Relaxed structures from a DFT study of a 3-layer stack of InSe in AbbA CaaC AccA stacking; sites lettered from the bottom, anions in capitals

They can include metastable forms, forms that only their symmetry keeps from distorting, and reference structures, such as a clean host or a free molecule. Many lattices were held, and may come from another functional.

A free-standing sheet (6 In and 6 Se atoms), relaxed in r2SCAN+rVV10:
12
Lattice="3.4685 -2.0026 0 3.4685 2.0026 0 0 0 37" pbc="T T F"
Se 0 0 7.346
In 2.312 0 8.626
In 2.312 0 11.414
Se 0 0 12.693
Se 4.625 0 15.811
In 0 0 17.091
In 0 0 19.879
Se 4.625 0 21.158
Se 0 0 24.322
In 4.625 0 25.601
In 4.625 0 28.39
Se 0 0 29.67

A free-standing sheet (6 In and 6 Se atoms), relaxed in rev-vdW-DF2:
12
Lattice="3.4942 -2.0174 0 3.4942 2.0174 0 0 0 37" pbc="T T F"
Se 0 0 7.365
In 2.329 0 8.664
In 2.329 0 11.468
Se 0 0 12.768
Se 4.659 0 15.771
In 0 0 17.073
In 0 0 19.878
Se 4.659 0 21.179
Se 0 0 24.255
In 4.659 0 25.557
In 4.659 0 28.361
Se 0 0 29.66

A free-standing sheet (6 In and 6 Se atoms), relaxed in optB86b-vdW:
12
Lattice="3.4831 -2.011 0 3.4831 2.011 0 0 0 37" pbc="T T F"
Se 0 0 7.351
In 2.322 0 8.656
In 2.322 0 11.454
Se 0 0 12.759
Se 4.644 0 15.773
In 0 0 17.079
In 0 0 19.878
Se 4.644 0 21.184
Se 0 0 24.262
In 4.644 0 25.568
In 4.644 0 28.366
Se 0 0 29.671

A free-standing sheet (6 In and 6 Se atoms), relaxed in LDA:
12
Lattice="3.422 -1.9757 0 3.422 1.9757 0 0 0 37" pbc="T T F"
Se 0 0 7.637
In 2.281 0 8.918
In 2.281 0 11.661
Se 0 0 12.946
Se 4.563 0 15.814
In 0 0 17.101
In 0 0 19.846
Se 4.563 0 21.132
Se 0 0 24.08
In 4.563 0 25.366
In 4.563 0 28.109
Se 0 0 29.391
